Relaxed point defects in SrRb2Ta2O7 (I4/mmm)

Each is one defect in a periodic cell, named by the atoms that it adds and removes. Nearby atoms may have rearranged, and its site needn't be the most stable one. Unless it was free, the lattice is the bulk crystal's, which may come from another functional.

One Ta vacancy (O63Rb18Sr9Ta17, charge -5), loosely relaxed in r2SCAN:
107
Lattice="11.9972 0 0 0 11.9972 0 5.9986 5.9986 11.2861" pbc="T T T"
Sr 5.997 1.96 0.016
O 4.011 4.012 0.016
O 7.984 4.014 0.015
Sr 1.959 5.999 0.016
Sr 5.998 5.999 0.029
Sr 10.037 5.999 0.016
O 4.011 7.986 0.015
O 7.984 7.986 0.015
Sr 5.998 10.039 0.016
Sr 1.819 1.82 0.18
Sr 10.178 1.82 0.18
Sr 1.818 10.178 0.18
Sr 10.176 10.178 0.177
O 11.996 2.17 1.838
O 11.997 5.999 1.771
O 11.994 9.828 1.835
O 2.169 11.997 1.836
O 5.998 11.999 1.773
O 9.826 11.997 1.835
O 4.064 2.022 1.904
O 7.93 2.022 1.904
O 5.997 4.039 1.913
O 2.02 4.067 1.904
O 9.975 4.068 1.904
O 4.037 5.999 1.913
O 7.957 5.999 1.913
O 2.02 7.933 1.904
O 9.974 7.93 1.902
O 5.997 7.959 1.913
O 4.067 9.977 1.904
O 7.929 9.976 1.903
Ta 3.99 3.992 2.103
Ta 8.006 3.991 2.102
Ta 11.997 3.999 2.116
Ta 3.99 8.008 2.102
Ta 8.006 8.007 2.102
Ta 11.997 7.999 2.115
Ta 3.998 11.998 2.116
Ta 7.997 11.998 2.115
O 3.997 3.999 3.969
O 7.997 3.998 3.969
O 11.997 4.09 3.983
O 11.995 7.91 3.983
O 3.996 8 3.969
O 7.998 8.001 3.968
O 4.087 11.998 3.984
O 7.908 11.997 3.982
Rb 10.207 10.208 4.191
Rb 13.785 10.208 4.193
Rb 10.207 13.787 4.192
Rb 13.785 13.787 4.193
Rb 5.998 6.001 4.316
Rb 9.975 5.998 4.366
Rb 14.018 6 4.365
Rb 5.996 9.977 4.366
Rb 5.997 14.018 4.366
O 11.995 11.996 4.801
Rb 11.998 3.928 6.88
Rb 3.978 3.979 6.89
Rb 8.019 3.979 6.89
Rb 3.978 8.02 6.89
Rb 8.018 8.019 6.889
Rb 11.997 8.073 6.879
Rb 3.926 11.999 6.88
Rb 8.072 11.998 6.878
O 5.998 5.999 7.201
O 10.027 6 7.301
O 13.965 6 7.3
O 5.999 10.03 7.301
Rb 11.997 11.997 7.265
O 5.998 13.966 7.3
O 9.967 9.968 7.377
O 14.027 9.969 7.377
O 9.969 14.028 7.377
O 14.027 14.027 7.377
Ta 5.998 5.999 9.118
Ta 9.997 5.999 9.185
Ta 13.997 6 9.183
Ta 5.998 9.998 9.184
Ta 9.98 9.981 9.233
Ta 14.013 9.982 9.233
Ta 5.998 13.998 9.184
Ta 9.981 14.014 9.233
Ta 14.014 14.015 9.233
O 8.007 5.999 9.266
O 11.996 6 9.315
O 15.985 5.999 9.265
O 5.997 8.009 9.265
O 5.997 11.998 9.317
O 5.998 15.987 9.265
O 10.002 7.994 9.383
O 13.988 7.995 9.383
O 7.992 10.006 9.383
O 11.996 9.979 9.421
O 16 10.006 9.383
O 9.978 11.997 9.421
O 14.015 11.999 9.421
O 7.994 13.989 9.381
O 11.998 14.016 9.421
O 16.001 13.992 9.384
O 10.005 16.001 9.383
O 13.989 16.003 9.383
O 5.997 6.001 11.054
O 10.044 5.999 11.225
O 13.949 6 11.224
O 5.998 10.043 11.225
O 6.001 13.952 11.224

One Ta vacancy (O63Rb18Sr9Ta17, charge -3, atomic moments summing to 1.7 μB), loosely relaxed in r2SCAN:
107
Lattice="11.9972 0 0 0 11.9972 0 5.9986 5.9986 11.2861" pbc="T T T"
Sr 5.999 1.996 0.013
O 4.015 4.015 0.006
O 7.979 4.015 0.005
Sr 1.995 6 0.014
Sr 5.997 5.999 0.016
Sr 10.001 5.998 0.014
O 4.016 7.982 0.006
O 7.981 7.985 0.005
Sr 5.997 10.003 0.013
Sr 1.842 1.843 0.182
Sr 10.163 1.832 0.18
Sr 1.832 10.166 0.179
Sr 10.151 10.156 0.181
O 11.996 5.999 1.752
O 5.997 11.998 1.754
O 4.059 2.02 1.904
O 7.937 2.019 1.904
O 11.998 2.159 1.871
O 5.998 4.034 1.913
O 2.019 4.059 1.904
O 9.978 4.059 1.903
O 4.033 6 1.913
O 7.963 5.999 1.912
O 2.018 7.94 1.903
O 9.976 7.938 1.904
O 5.997 7.965 1.912
O 11.993 9.839 1.867
O 4.058 9.979 1.903
O 7.936 9.978 1.904
O 2.159 12 1.867
O 9.836 11.996 1.867
Ta 3.998 3.999 2.096
Ta 7.999 3.997 2.094
Ta 11.997 4.004 2.118
Ta 3.996 8.001 2.095
Ta 7.997 7.999 2.095
Ta 11.996 7.994 2.117
Ta 4.003 11.998 2.116
Ta 7.992 11.997 2.115
O 3.99 3.991 3.963
O 8.006 3.99 3.961
O 11.997 4.08 3.987
O 11.996 7.92 3.986
O 3.989 8.009 3.962
O 8.005 8.008 3.962
O 4.078 11.998 3.985
O 7.918 11.997 3.984
Rb 10.082 10.086 4.2
Rb 13.911 10.085 4.203
Rb 10.081 13.91 4.203
Rb 13.91 13.909 4.199
Rb 5.998 6 4.319
Rb 9.967 5.998 4.376
Rb 14.025 6 4.375
Rb 5.996 9.97 4.375
Rb 5.998 14.025 4.374
O 11.996 11.997 4.698
Rb 3.98 3.982 6.896
Rb 8.015 3.984 6.897
Rb 11.998 3.961 6.904
Rb 3.982 8.017 6.897
Rb 8.015 8.015 6.896
Rb 11.998 8.041 6.904
Rb 3.959 11.999 6.904
Rb 8.039 11.999 6.902
O 5.998 5.999 7.208
Rb 11.996 11.998 7.199
O 10.031 6 7.31
O 13.962 6 7.31
O 5.999 10.032 7.311
O 5.999 13.965 7.31
O 9.988 9.99 7.352
O 14.005 9.991 7.352
O 9.989 14.007 7.353
O 14.005 14.006 7.352
Ta 5.998 5.999 9.113
Ta 9.991 6 9.183
Ta 14.001 6 9.183
Ta 5.998 9.992 9.184
Ta 9.982 9.984 9.217
Ta 14.012 9.983 9.217
Ta 5.998 14.003 9.183
Ta 9.981 14.014 9.218
Ta 14.012 14.013 9.217
O 8.006 5.999 9.284
O 15.987 5.998 9.282
O 5.999 8.006 9.284
O 5.997 15.989 9.284
O 11.996 5.999 9.37
O 10.01 7.996 9.373
O 13.982 7.995 9.373
O 7.994 10.012 9.374
O 11.997 9.995 9.397
O 15.999 10.011 9.375
O 5.998 11.998 9.373
O 9.994 11.998 9.397
O 13.999 11.998 9.399
O 7.994 13.984 9.374
O 11.997 14.001 9.398
O 15.999 13.985 9.374
O 10.011 16.001 9.375
O 13.982 16.001 9.373
O 5.998 6 11.072
O 10.006 6.002 11.241
O 13.987 5.998 11.24
O 6 10.003 11.242
O 5.996 13.992 11.241

One Ta vacancy (O63Rb18Sr9Ta17, charge -4, atomic moments summing to 0.8 μB), loosely relaxed in r2SCAN:
107
Lattice="11.9972 0 0 0 11.9972 0 5.9986 5.9986 11.2861" pbc="T T T"
Sr 5.998 1.966 0.01
O 4.021 4.022 0.005
O 7.975 4.02 0.005
Sr 1.964 5.999 0.01
Sr 5.998 5.999 0.014
Sr 10.031 5.999 0.01
O 4.019 7.977 0.005
O 7.976 7.979 0.005
Sr 5.997 10.033 0.01
Sr 1.811 1.812 0.19
Sr 10.186 1.811 0.192
Sr 1.809 10.188 0.192
Sr 10.185 10.187 0.19
O 11.996 5.999 1.762
O 5.998 11.998 1.763
O 4.058 2.022 1.903
O 7.938 2.021 1.903
O 11.997 2.156 1.899
O 5.998 4.036 1.914
O 2.02 4.06 1.902
O 9.976 4.06 1.902
O 4.034 6 1.914
O 7.962 5.999 1.913
O 2.02 7.94 1.903
O 9.975 7.938 1.902
O 5.997 7.964 1.913
O 11.995 9.843 1.898
O 4.058 9.977 1.902
O 7.937 9.977 1.902
O 2.155 11.999 1.898
O 9.841 11.998 1.898
Ta 3.995 3.997 2.091
Ta 8.001 3.996 2.09
Ta 11.997 3.999 2.116
Ta 3.994 8.002 2.09
Ta 8 8.002 2.089
Ta 11.996 8 2.115
Ta 3.997 11.999 2.116
Ta 7.998 11.997 2.116
O 3.989 3.991 3.961
O 8.006 3.991 3.96
O 11.997 4.087 3.989
O 11.996 7.913 3.988
O 3.989 8.008 3.96
O 8.005 8.007 3.96
O 4.085 11.998 3.989
O 7.911 11.997 3.988
Rb 10.086 10.087 4.192
Rb 13.905 10.089 4.191
Rb 10.087 13.907 4.191
Rb 13.905 13.906 4.191
Rb 5.998 6 4.314
Rb 9.971 5.998 4.372
Rb 14.022 6 4.371
Rb 5.997 9.972 4.372
Rb 5.998 14.023 4.371
O 11.995 11.997 4.719
Rb 3.981 3.983 6.902
Rb 8.014 3.984 6.904
Rb 11.998 3.97 6.91
Rb 3.983 8.015 6.904
Rb 8.012 8.014 6.904
Rb 11.998 8.031 6.909
Rb 3.968 11.999 6.91
Rb 8.029 11.999 6.908
O 5.997 5.999 7.197
Rb 11.997 11.998 7.214
O 10.027 6 7.309
O 13.967 6 7.308
O 5.999 10.029 7.308
O 5.999 13.968 7.308
O 9.991 9.992 7.352
O 14.003 9.994 7.351
O 9.992 14.004 7.351
O 14.002 14.003 7.351
Ta 5.998 5.999 9.111
Ta 9.991 6 9.19
Ta 14.002 6 9.189
Ta 5.998 9.992 9.19
Ta 9.98 9.982 9.219
Ta 14.013 9.982 9.219
Ta 5.998 14.003 9.19
Ta 9.981 14.015 9.219
Ta 14.013 14.014 9.219
O 8.005 5.999 9.267
O 15.987 5.999 9.266
O 5.998 8.007 9.266
O 5.998 15.989 9.266
O 11.996 5.999 9.353
O 10.013 7.999 9.371
O 13.978 7.999 9.369
O 7.998 10.016 9.371
O 11.996 9.998 9.396
O 15.995 10.016 9.371
O 5.997 11.998 9.354
O 9.996 11.998 9.396
O 13.997 11.998 9.398
O 7.998 13.98 9.37
O 11.997 13.998 9.397
O 15.996 13.981 9.371
O 10.014 15.997 9.371
O 13.979 15.997 9.37
O 5.998 6.001 11.063
O 9.999 6 11.235
O 13.994 5.999 11.234
O 5.998 9.999 11.235
O 5.998 13.996 11.234

One Ta vacancy (O63Rb18Sr9Ta17, charge -2, atomic moments summing to 2.5 μB), loosely relaxed in r2SCAN:
107
Lattice="11.9972 0 0 0 11.9972 0 5.9986 5.9986 11.2861" pbc="T T T"
Sr 5.998 2.025 0.015
O 4.013 4.012 0.008
O 7.983 4.013 0.007
Sr 2.024 6 0.014
Sr 5.997 6 0.014
Sr 9.972 5.997 0.014
O 4.013 7.984 0.007
O 7.984 7.986 0.007
Sr 5.996 9.974 0.015
Sr 1.862 1.864 0.168
Sr 10.134 1.864 0.169
Sr 1.863 10.136 0.169
Sr 10.13 10.132 0.165
O 11.996 5.999 1.737
O 5.998 11.998 1.739
O 11.996 2.166 1.836
O 11.994 9.832 1.832
O 2.166 11.998 1.832
O 9.829 11.996 1.83
O 4.059 2.018 1.907
O 7.936 2.017 1.907
O 5.998 4.034 1.914
O 2.016 4.061 1.906
O 9.98 4.061 1.906
O 4.033 5.999 1.914
O 7.963 5.999 1.913
O 2.015 7.937 1.906
O 9.979 7.936 1.906
O 5.997 7.965 1.913
O 4.059 9.981 1.906
O 7.935 9.981 1.907
Ta 3.999 4 2.102
Ta 7.998 3.999 2.101
Ta 11.998 4.014 2.119
Ta 3.998 7.999 2.101
Ta 7.997 7.998 2.102
Ta 11.995 7.983 2.119
Ta 4.013 11.999 2.119
Ta 7.981 11.996 2.118
O 3.988 3.99 3.966
O 8.007 3.989 3.965
O 11.997 4.073 3.982
O 11.996 7.928 3.982
O 3.988 8.009 3.965
O 8.007 8.008 3.965
O 4.069 11.998 3.982
O 7.929 11.997 3.982
Rb 10.076 10.076 4.216
Rb 13.916 10.078 4.212
Rb 10.078 13.917 4.211
Rb 13.917 13.918 4.213
Rb 5.998 6 4.329
Rb 9.965 5.999 4.384
Rb 14.028 5.999 4.384
Rb 5.997 9.968 4.382
Rb 5.997 14.027 4.382
O 11.996 11.997 4.659
Rb 3.98 3.982 6.891
Rb 8.015 3.985 6.894
Rb 11.999 3.957 6.899
Rb 3.983 8.017 6.893
Rb 8.014 8.015 6.893
Rb 11.998 8.046 6.899
Rb 3.955 11.999 6.898
Rb 8.043 11.999 6.898
O 5.996 5.998 7.224
Rb 11.996 11.999 7.173
O 10.038 6 7.31
O 13.956 6 7.308
O 5.999 10.039 7.31
O 5.999 13.958 7.309
O 9.986 9.988 7.353
O 14.008 9.989 7.352
O 9.987 14.009 7.353
O 14.007 14.008 7.352
Ta 5.997 5.999 9.124
Ta 9.99 6 9.173
Ta 14.002 6 9.171
Ta 5.998 9.992 9.173
Ta 9.982 9.984 9.215
Ta 14.01 9.985 9.214
Ta 5.998 14.003 9.171
Ta 9.983 14.013 9.215
Ta 14.01 14.013 9.214
O 8.007 5.999 9.302
O 15.985 5.999 9.301
O 5.998 8.008 9.301
O 5.997 15.987 9.302
O 11.997 6 9.399
O 10.007 7.992 9.378
O 13.985 7.992 9.377
O 7.99 10.009 9.379
O 11.996 9.993 9.396
O 16.003 10.01 9.379
O 5.998 11.998 9.399
O 9.991 11.998 9.395
O 14.002 11.998 9.397
O 7.99 13.987 9.378
O 11.997 14.004 9.397
O 16.003 13.987 9.379
O 10.008 16.004 9.379
O 13.985 16.005 9.378
O 5.997 6 11.086
O 10.005 6.001 11.249
O 13.989 6 11.248
O 5.998 10.001 11.248
O 5.998 13.994 11.248

One interstitial Rb atom (O63Rb19Sr9Ta18, charge +1), loosely relaxed in r2SCAN:
109
Lattice="11.9972 0 0 0 11.9972 0 5.9986 5.9986 11.2861" pbc="T T T"
Sr 9.999 6.022 0.03
O 8.01 7.997 0.031
O 11.982 7.998 0.032
Sr 10.001 9.969 0.03
O 7.963 1.999 1.822
O 12.028 1.998 1.817
O 3.997 1.998 1.871
O 2.01 4.006 1.859
O 5.985 4.006 1.857
O 9.996 3.956 1.884
O 3.997 5.998 1.882
O 8.011 5.99 1.929
O 11.982 5.99 1.928
O 2 7.998 1.901
O 5.998 7.997 1.901
O 3.999 9.995 1.881
O 8.009 10.005 1.925
O 11.983 10.005 1.929
O 2.01 11.989 1.858
O 5.984 11.991 1.858
O 9.995 12.039 1.881
O 9.997 8 1.963
Ta 3.999 3.996 2.071
Ta 7.965 3.971 2.054
Ta 12.029 3.972 2.053
Ta 3.999 7.996 2.096
Ta 7.99 7.994 2.108
Ta 12.006 7.996 2.108
Ta 3.999 11.996 2.073
Ta 7.964 12.018 2.053
Ta 12.03 12.019 2.053
O 7.93 3.916 3.917
O 12.061 3.914 3.916
O 3.999 3.998 3.923
O 3.997 11.993 3.924
O 7.929 12.077 3.916
O 12.061 12.08 3.915
O 3.998 7.996 3.953
O 7.953 7.998 3.976
O 12.042 7.995 3.977
Rb 9.996 5.581 4.102
Rb 9.996 10.412 4.095
Rb 5.986 5.975 4.373
Rb 14.008 5.974 4.372
Rb 5.985 10.015 4.373
Rb 14.007 10.016 4.371
Rb 5.95 13.995 4.394
Rb 9.995 13.994 4.364
Rb 14.044 13.996 4.393
Rb 9.997 7.991 5.644
Rb 4 3.949 6.887
Rb 7.978 3.986 6.909
Rb 12.021 3.986 6.908
Rb 4 7.997 6.918
Rb 4 12.044 6.888
Rb 7.98 12.008 6.908
Rb 12.018 12.008 6.908
Rb 7.587 7.996 7.179
Rb 12.416 7.996 7.181
O 9.995 5.949 7.305
O 9.997 10.04 7.303
O 9.999 13.995 7.329
O 5.914 5.931 7.364
O 14.079 5.93 7.364
O 5.917 10.063 7.364
O 14.078 10.065 7.364
O 6.001 13.995 7.356
O 13.995 13.996 7.356
Ta 5.98 5.964 9.226
Ta 10.003 5.989 9.173
Ta 14.027 5.964 9.227
Ta 5.977 10.029 9.227
Ta 10.001 10.004 9.171
Ta 14.024 10.03 9.227
Ta 5.998 13.995 9.207
Ta 9.998 13.996 9.186
Ta 13.998 13.996 9.208
O 9.996 7.995 9.32
O 7.986 6.013 9.353
O 12.001 6.009 9.35
O 5.954 7.998 9.396
O 14.037 7.998 9.396
O 7.989 9.982 9.353
O 12.003 9.983 9.353
O 6.005 12.009 9.424
O 9.997 11.995 9.38
O 13.986 12.009 9.423
O 7.998 13.994 9.4
O 11.996 13.998 9.4
O 15.996 13.995 9.408
O 6.004 15.982 9.422
O 9.993 15.994 9.38
O 13.989 15.983 9.424
O 15.995 5.964 9.463
O 15.995 10.032 9.461
O 9.993 6.008 11.249
Sr 8.027 7.997 11.25
O 9.995 9.984 11.248
Sr 11.975 7.996 11.25
Sr 15.998 7.996 11.283
O 6.019 10.021 11.283
O 13.97 10.02 11.283
Sr 8.016 12.011 11.283
Sr 11.982 12.012 11.283
O 9.997 13.994 11.284
Sr 8.017 15.978 11.283
Sr 11.984 15.978 11.285
O 6.017 17.971 11.283
O 13.966 17.977 11.282

One interstitial Sr atom (O63Rb18Sr10Ta18, charge +2), relaxed in r2SCAN:
109
Lattice="11.9972 0 0 0 11.9972 0 5.9986 5.9986 11.2861" pbc="T T T"
O 3.971 0.014 0.001
O 3.962 7.968 0.002
O 9.967 8.048 1.81
O 7.998 9.989 1.759
O 9.968 11.934 1.804
O 3.968 1.997 1.867
O 7.983 1.99 1.924
O 11.963 1.986 1.9
O 1.967 3.992 1.87
O 5.972 3.99 1.865
O 9.961 3.987 1.886
O 3.97 5.982 1.864
O 7.985 5.989 1.931
O 11.957 5.993 1.9
O 1.972 8.002 1.945
O 5.983 7.984 1.886
O 3.992 9.988 1.886
O 11.93 9.988 1.882
O 1.973 11.973 1.944
O 5.982 11.994 1.891
Ta 7.946 7.951 1.995
Ta 11.986 7.963 2.026
Ta 7.946 12.024 1.994
Ta 11.987 12.013 2.026
Ta 3.975 3.99 2.076
Ta 7.966 3.989 2.076
Ta 11.966 3.989 2.079
Ta 3.99 7.963 2.062
Ta 3.99 12.013 2.064
Sr 9.798 9.987 3.549
O 3.981 3.99 3.927
O 7.949 3.988 3.927
O 11.97 3.99 3.936
O 4.027 7.936 3.922
O 11.799 8.07 3.906
O 8.121 8.165 3.872
O 8.122 11.813 3.87
O 11.802 11.908 3.906
O 4.026 12.038 3.924
Rb 2.287 9.986 4.131
Rb 13.964 13.978 4.35
Rb 6.01 6.006 4.364
Rb 9.942 5.971 4.355
Rb 13.963 5.998 4.351
Rb 5.985 9.988 4.361
Rb 6.009 13.969 4.363
Rb 9.944 14.003 4.355
Rb 11.806 9.987 5.693
Rb 4.036 3.989 6.846
Rb 7.927 3.988 6.87
Rb 11.965 3.99 6.891
Rb 3.974 7.98 6.888
Rb 7.967 7.978 6.856
Rb 3.973 11.996 6.889
Rb 7.967 11.997 6.855
Rb 11.991 7.541 7.133
Rb 11.991 12.434 7.134
O 14.049 5.885 7.348
O 5.974 6.008 7.323
O 5.976 9.988 7.317
O 9.837 9.989 7.314
O 13.962 9.986 7.265
O 5.974 13.967 7.321
O 14.046 14.091 7.348
O 9.904 5.906 7.351
O 9.905 14.069 7.352
Ta 13.963 9.989 9.131
Ta 5.98 5.997 9.169
Ta 9.937 5.966 9.208
Ta 14.006 5.964 9.204
Ta 5.97 9.988 9.166
Ta 9.953 9.987 9.169
Ta 5.982 13.977 9.167
Ta 9.939 14.01 9.209
Ta 14.007 14.013 9.203
O 9.987 7.978 9.349
O 13.951 7.981 9.314
O 11.956 9.985 9.3
O 15.952 9.989 9.343
O 13.948 11.994 9.311
O 11.97 5.932 9.363
O 7.961 6.003 9.404
O 15.984 5.994 9.425
O 5.959 7.991 9.386
O 7.957 9.987 9.409
O 5.961 11.985 9.385
O 9.988 11.997 9.352
O 7.96 13.973 9.404
O 11.97 14.042 9.369
O 15.984 13.979 9.42
O 5.974 15.986 9.363
O 9.924 15.987 9.459
O 14.01 15.986 9.494
Sr 11.955 8.022 11.227
Sr 15.974 8.029 11.241
O 9.981 9.987 11.248
O 13.95 9.99 11.245
Sr 15.976 11.948 11.24
Sr 11.957 11.953 11.226
Sr 16.03 15.984 11.212
O 13.939 6.08 11.264
Sr 7.973 8.017 11.255
O 17.931 9.988 11.28
Sr 7.976 11.958 11.254
O 13.948 13.89 11.265
O 6.006 13.994 11.283
Sr 7.959 15.986 11.276
Sr 11.946 15.992 11.253
O 6.013 17.978 11.283

One interstitial Ta atom (O63Rb18Sr9Ta19, charge +5), loosely relaxed in r2SCAN:
109
Lattice="11.9972 0 0 0 11.9972 0 5.9986 5.9986 11.2861" pbc="T T T"
O 0.117 11.868 0
O 7.877 11.868 0
O 7.995 7.995 0.131
O 11.999 7.996 0.132
O 7.977 2 1.747
O 12.017 2 1.746
O 3.999 1.996 1.822
O 2.033 4.002 1.838
O 5.964 4.002 1.838
O 9.997 3.974 1.824
O 3.998 5.995 1.842
O 2.034 11.992 1.844
O 5.963 11.993 1.845
O 9.997 12.023 1.83
O 3.998 9.996 1.857
Ta 8.02 7.998 1.993
O 9.997 7.994 2.005
Ta 11.975 7.998 1.993
Ta 3.999 3.998 2.13
Ta 7.958 3.965 2.053
Ta 12.036 3.966 2.052
O 8.009 6.024 2.065
O 11.985 6.025 2.065
O 1.952 7.999 2.085
Ta 3.998 7.995 2.131
O 6.044 7.998 2.084
O 8.012 9.972 2.062
O 11.981 9.972 2.063
Ta 3.999 11.994 2.141
Ta 7.957 12.033 2.055
Ta 12.038 12.033 2.055
O 7.909 3.874 3.895
O 12.085 3.874 3.894
O 4 4.031 3.941
O 7.906 12.124 3.897
O 12.088 12.125 3.898
O 3.998 7.987 3.967
O 3.998 11.968 3.952
Rb 9.999 5.519 4.109
Rb 9.999 10.501 4.124
Rb 6.049 6.007 4.396
Rb 13.946 6.004 4.397
Rb 6.045 9.985 4.394
Rb 13.949 9.986 4.396
Rb 5.942 13.999 4.423
Rb 9.998 14.002 4.387
Rb 14.053 14 4.422
O 8.53 8.016 4.505
O 11.467 8.015 4.504
Ta 10 8.016 5.68
Rb 3.997 3.94 6.846
O 9.998 6.525 6.826
Rb 3.998 12.051 6.848
Rb 8.01 4.051 6.88
Rb 11.986 4.051 6.879
Rb 3.997 7.991 6.89
O 9.998 9.484 6.898
Rb 7.999 11.952 6.879
Rb 11.995 11.95 6.877
Rb 7.48 7.986 7.175
Rb 12.515 7.986 7.173
O 6.028 13.999 7.323
O 9.998 13.996 7.305
O 13.965 13.998 7.322
O 5.865 5.9 7.388
O 14.128 5.899 7.389
O 5.864 10.083 7.381
O 14.129 10.084 7.381
Ta 5.999 13.995 9.134
Ta 9.998 13.993 9.141
Ta 13.996 13.995 9.132
Ta 5.963 5.954 9.231
O 8.02 6.004 9.225
O 11.973 6.005 9.225
Ta 14.032 5.954 9.231
Ta 5.962 10.035 9.223
O 8.018 9.98 9.215
Ta 9.997 9.967 9.244
O 11.976 9.979 9.215
Ta 14.032 10.035 9.223
O 9.998 11.945 9.18
O 9.998 16.036 9.189
Ta 9.998 6.016 9.287
O 9.995 7.986 9.306
O 6.001 12.03 9.428
O 13.992 12.03 9.429
O 7.995 13.991 9.424
O 11.999 13.991 9.425
O 15.996 13.992 9.447
O 6.001 15.956 9.438
O 13.992 15.956 9.439
O 15.995 5.973 9.538
O 5.969 7.994 9.459
O 14.025 7.994 9.46
O 15.995 10.014 9.533
O 9.997 10.003 11.128
O 9.997 5.971 11.151
Sr 7.967 8.006 11.282
Sr 12.027 8.006 11.281
Sr 15.995 7.999 11.283
O 6.117 10.125 11.281
O 13.876 10.125 11.281
Sr 8.019 11.996 11.269
Sr 11.975 11.996 11.269
Sr 15.996 11.955 11.275
O 9.996 13.996 11.279
Sr 8.01 15.982 11.283
Sr 11.984 15.982 11.283
Sr 15.996 16.033 11.282

O in place of one Rb atom (O64Rb17Sr9Ta18, charge -1), loosely relaxed in r2SCAN:
108
Lattice="11.9972 0 0 0 11.9972 0 5.9986 5.9986 11.2861" pbc="T T T"
O 8.067 4.011 0.015
Sr 6.026 6.029 -0.001
O 8.007 8.007 0.008
O 4.01 8.085 0.021
O 4.014 2.019 1.851
O 8.005 2.009 1.891
O 12.01 2.014 1.863
O 2.016 4.015 1.853
O 6.008 4.015 1.871
O 10.018 4.012 1.921
O 4.012 6.011 1.87
O 8.005 6.008 1.91
O 12.009 6.006 1.906
O 2.007 8.005 1.892
O 6.006 8.006 1.911
O 10.007 8.007 1.903
O 4.01 10.021 1.935
O 8.004 10.009 1.901
O 12.008 10.005 1.852
O 2.012 12.015 1.865
O 6.005 12.013 1.906
O 10.003 12.009 1.851
Ta 4.005 4.007 2.067
Ta 8.019 4.005 2.087
Ta 12.011 4.005 2.082
Ta 4.003 8.022 2.089
Ta 8.012 8.014 2.094
Ta 12.008 8.014 2.083
Ta 4.003 12.014 2.085
Ta 8.012 12.009 2.082
Ta 12.007 12.009 2.055
O 3.995 3.997 3.918
O 12.034 3.997 3.941
O 12.012 8.019 3.942
O 3.995 12.043 3.944
O 8.017 12.013 3.941
O 12.006 12.01 3.888
O 8.008 3.998 3.951
O 3.996 8.007 3.954
O 8.006 8.01 3.954
Rb 5.994 5.995 4.328
Rb 10.023 6.008 4.361
Rb 14 6.011 4.363
Rb 6.004 10.025 4.361
Rb 10.062 10.064 4.428
Rb 13.951 10.07 4.446
Rb 6.011 14.003 4.364
Rb 10.066 13.95 4.45
Rb 13.95 13.954 4.438
Rb 7.836 7.838 6.838
Rb 3.992 3.993 6.897
Rb 8.003 4.011 6.913
Rb 11.999 3.967 6.912
Rb 4.01 7.999 6.912
Rb 12.014 8.072 6.895
Rb 3.967 12.006 6.91
Rb 8.067 11.997 6.895
O 9.656 9.602 7.221
O 5.944 5.944 7.325
O 10.017 6.021 7.314
O 13.998 6.008 7.324
O 6.012 10.016 7.312
O 14.05 9.96 7.342
O 10.642 10.717 7.323
O 6.011 14 7.325
O 9.955 14.043 7.347
O 14.038 14.041 7.332
Ta 5.992 5.992 9.19
Ta 10.006 6.031 9.172
Ta 13.995 6.006 9.184
Ta 6.027 10.008 9.17
Ta 14.01 10.018 9.175
Ta 10.058 10.063 9.193
Ta 6.006 13.996 9.185
Ta 10.017 14.011 9.179
Ta 13.987 13.989 9.167
O 8.001 6.013 9.35
O 6.015 8.005 9.349
O 12.003 6.011 9.37
O 15.997 6.005 9.395
O 10.024 8.02 9.4
O 14.02 8.001 9.4
O 8.023 10.04 9.38
O 16.017 10.006 9.375
O 6.006 12.004 9.369
O 14.022 12.003 9.403
O 7.999 14.018 9.404
O 12.003 14.029 9.405
O 16.002 14.004 9.387
O 6.001 15.998 9.395
O 10.004 16.019 9.371
O 14.005 16.004 9.389
O 12.025 9.944 9.479
O 9.958 12.035 9.512
O 6.017 6.019 11.249
Sr 8.016 8.017 11.248
O 10.005 10.007 11.225
O 13.974 5.998 11.28
Sr 12.016 8.004 11.268
Sr 16.001 8.029 11.263
O 5.999 10.009 11.272
Sr 8.003 12.02 11.271
Sr 16.008 12.004 11.273
O 17.991 13.976 11.281
Sr 8.031 16.004 11.264
Sr 11.999 16.011 11.274
Sr 15.983 15.984 11.269
O 10.008 17.986 11.276
